Relaxed surfaces of TeGe2O6 (P-31m)

Miller indices refer to the conventional cell with roughly a = 5.0 Å, c = 4.4 Å. A slab's termination, or an adsorbate's site, needn't be the most stable one. Unless it was free, the lattice is the bulk crystal's, which may come from another functional.

A (10-11) slab (8 Ge, 24 O and 4 Te atoms), relaxed in r2SCAN with the first 16 atoms held:
36
Lattice="4.9505 0 0 2.4752 6.3184 0 0 0 25.972" pbc="T T F"
O 3.154 5.872 10.537
Ge 2.475 4.144 10.887
O 1.577 2.502 11.143
Te 2.475 0.5 11.411
O 5.849 4.816 11.68
Ge 4.95 3.175 11.936
O 4.272 1.447 12.286
O 3.373 4.019 12.544
O 1.577 0.391 13.429
O 5.629 2.963 13.686
Ge 4.95 1.235 14.036
O 6.528 5.912 14.292
Te 2.475 3.91 14.561
O 3.373 1.907 14.829
Ge 2.475 0.266 15.086
O 4.272 4.856 15.435
O 6.286 6.205 7.255
O 3.128 2.596 7.56
Ge 2.621 0.954 7.985
O 3.925 5.17 7.959
Te 4.724 3.48 8.248
O 0.922 1.214 8.351
Ge 2.442 5.968 8.722
O 6.655 4.369 9.232
O 3.415 0.677 9.592
O 4.087 3.313 10.159
O 0.863 1.097 15.813
O 1.535 3.733 16.38
O 3.246 0.041 16.74
Ge 4.984 4.76 17.25
O 4.029 3.196 17.621
Te 5.177 0.93 17.724
Ge 2.33 3.456 17.987
O 3.501 5.558 18.014
O 1.822 1.814 18.412
O 6.09 4.524 18.717

A (2-1-12) slab (14 Ge, 42 O and 7 Te atoms), relaxed in r2SCAN:
63
Lattice="6.7859 0 0 0 8.5745 0 0 0 26.8521" pbc="T T F"
O 6.394 0 7.357
O 1.597 1.488 8.185
O 1.597 7.087 8.185
Te 2.812 0 8.316
Ge 6.588 1.341 8.539
Ge 6.588 7.234 8.539
O 4.819 1.674 8.621
O 4.819 6.901 8.621
O 4.428 4.287 8.849
O 6.681 2.831 9.718
O 6.681 5.743 9.718
O 6.729 0 9.881
Ge 4.742 2.931 9.945
Ge 4.742 5.644 9.945
Te 1.381 4.287 10.095
O 2.751 0 10.274
O 2.881 2.749 10.41
O 2.881 5.825 10.41
O 4.825 1.556 11.304
O 4.98 4.287 11.3
O 4.825 7.018 11.304
Ge 2.943 1.447 11.661
Ge 2.943 7.127 11.661
Te 6.16 0 11.767
O 1.102 1.526 12.028
O 1.102 7.049 12.028
O 1.004 4.287 12.104
O 3.274 0 12.686
O 2.994 2.701 13.125
O 2.994 5.873 13.125
Ge 1.15 2.752 13.426
Te 4.543 4.287 13.426
Ge 1.15 5.822 13.426
O 6.092 2.701 13.727
O 6.092 5.873 13.727
O 5.813 0 14.167
O 1.296 4.287 14.748
O 1.198 1.526 14.824
O 1.198 7.049 14.824
Te 2.926 0 15.085
Ge 6.143 1.447 15.191
Ge 6.143 7.127 15.191
O 4.261 1.556 15.548
O 4.261 7.018 15.548
O 4.106 4.287 15.553
O 6.206 2.749 16.442
O 6.206 5.825 16.442
O 6.335 0 16.578
Te 0.919 4.287 16.757
Ge 4.345 2.931 16.907
Ge 4.345 5.644 16.907
O 2.357 0 16.971
O 2.405 2.831 17.134
O 2.405 5.743 17.134
O 4.658 4.287 18.003
O 4.268 1.674 18.231
O 4.268 6.901 18.231
Ge 2.498 1.341 18.313
Ge 2.498 7.234 18.313
Te 6.274 0 18.536
O 0.703 1.488 18.667
O 0.703 7.087 18.667
O 2.692 0 19.495
